Relaxed crystal structures

FeIn2AlO6 (P-6m2), relaxed in r2SCAN+U:
{"group": "P-6m2", "cell": {"a": 3.3, "c": 12.035}, "sites": [["In", "2g", 0, 0, 0.2566], ["Fe", "1c", "1/3", "2/3", 0], ["Al", "1f", "2/3", "1/3", 0.5], ["O", "1a", 0, 0, 0], ["O", "1b", 0, 0, 0.5], ["O", "2h", "1/3", "2/3", 0.1678], ["O", "2i", "2/3", "1/3", 0.3449]]}

Zn6FeGaO9 (P63/mmc), relaxed in r2SCAN+U:
{"group": "P6_3/mmc", "cell": {"a": 3.207, "c": 43.564}, "sites": [["Ga", "2a", 0, 0, 0], ["Zn", "4f", "1/3", "2/3", 0.0668], ["Zn", "4f", "2/3", "1/3", 0.1273], ["Zn", "4f", "1/3", "2/3", 0.1877], ["Fe", "2d", "2/3", "1/3", 0.25], ["O", "2c", "1/3", "2/3", 0.25], ["O", "4f", "1/3", "2/3", 0.0216], ["O", "4f", "2/3", "1/3", 0.0821], ["O", "4f", "1/3", "2/3", 0.1425], ["O", "4f", "2/3", "1/3", 0.2029]]}

Zn6FeRhO9 (P63/mmc), relaxed in r2SCAN+U:
{"group": "P6_3/mmc", "cell": {"a": 3.236, "c": 43.13}, "sites": [["Rh", "2a", 0, 0, 0], ["Zn", "4f", "1/3", "2/3", 0.0667], ["Zn", "4f", "2/3", "1/3", 0.1271], ["Zn", "4f", "1/3", "2/3", 0.1877], ["Fe", "2d", "2/3", "1/3", 0.25], ["O", "2c", "1/3", "2/3", 0.25], ["O", "4f", "1/3", "2/3", 0.0214], ["O", "4f", "2/3", "1/3", 0.0815], ["O", "4f", "1/3", "2/3", 0.1421], ["O", "4f", "2/3", "1/3", 0.2026]]}

FeAl2Rh3O9 (P63/mmc), relaxed in r2SCAN+U:
{"group": "P6_3/mmc", "cell": {"a": 3.151, "c": 35.57}, "sites": [["Rh", "2a", 0, 0, 0], ["Rh", "4e", 0, 0, 0.1641], ["Al", "4f", "1/3", "2/3", 0.082], ["Fe", "2d", "2/3", "1/3", 0.25], ["O", "2b", 0, 0, 0.25], ["O", "4e", 0, 0, 0.082], ["O", "4f", "1/3", "2/3", 0.028], ["O", "4f", "1/3", "2/3", 0.136], ["O", "4f", "2/3", "1/3", 0.1916]]}

FeAlRh2O6 (P-6m2), relaxed in r2SCAN+U:
{"group": "P-6m2", "cell": {"a": 3.181, "c": 11.675}, "sites": [["Rh", "2g", 0, 0, 0.2562], ["Fe", "1c", "1/3", "2/3", 0], ["Al", "1f", "2/3", "1/3", 0.5], ["O", "1e", "2/3", "1/3", 0], ["O", "1d", "1/3", "2/3", 0.5], ["O", "2h", "1/3", "2/3", 0.1757], ["O", "2i", "2/3", "1/3", 0.3377]]}

FeAlRh2O6 (Pmma), relaxed in r2SCAN+U:
{"group": "Pmma", "cell": {"a": 11.686, "b": 3.171, "c": 5.518}, "sites": [["Rh", "2a", 0, 0, 0], ["Rh", "2d", 0, 0.5, 0.5], ["Fe", "2e", 0.25, 0, 0.3345], ["Al", "2f", 0.25, 0.5, 0.8322], ["O", "2e", 0.25, 0, 0.682], ["O", "2f", 0.25, 0.5, 0.1539], ["O", "4i", 0.0782, 0, 0.3327], ["O", "4j", 0.0839, 0.5, 0.833]]}
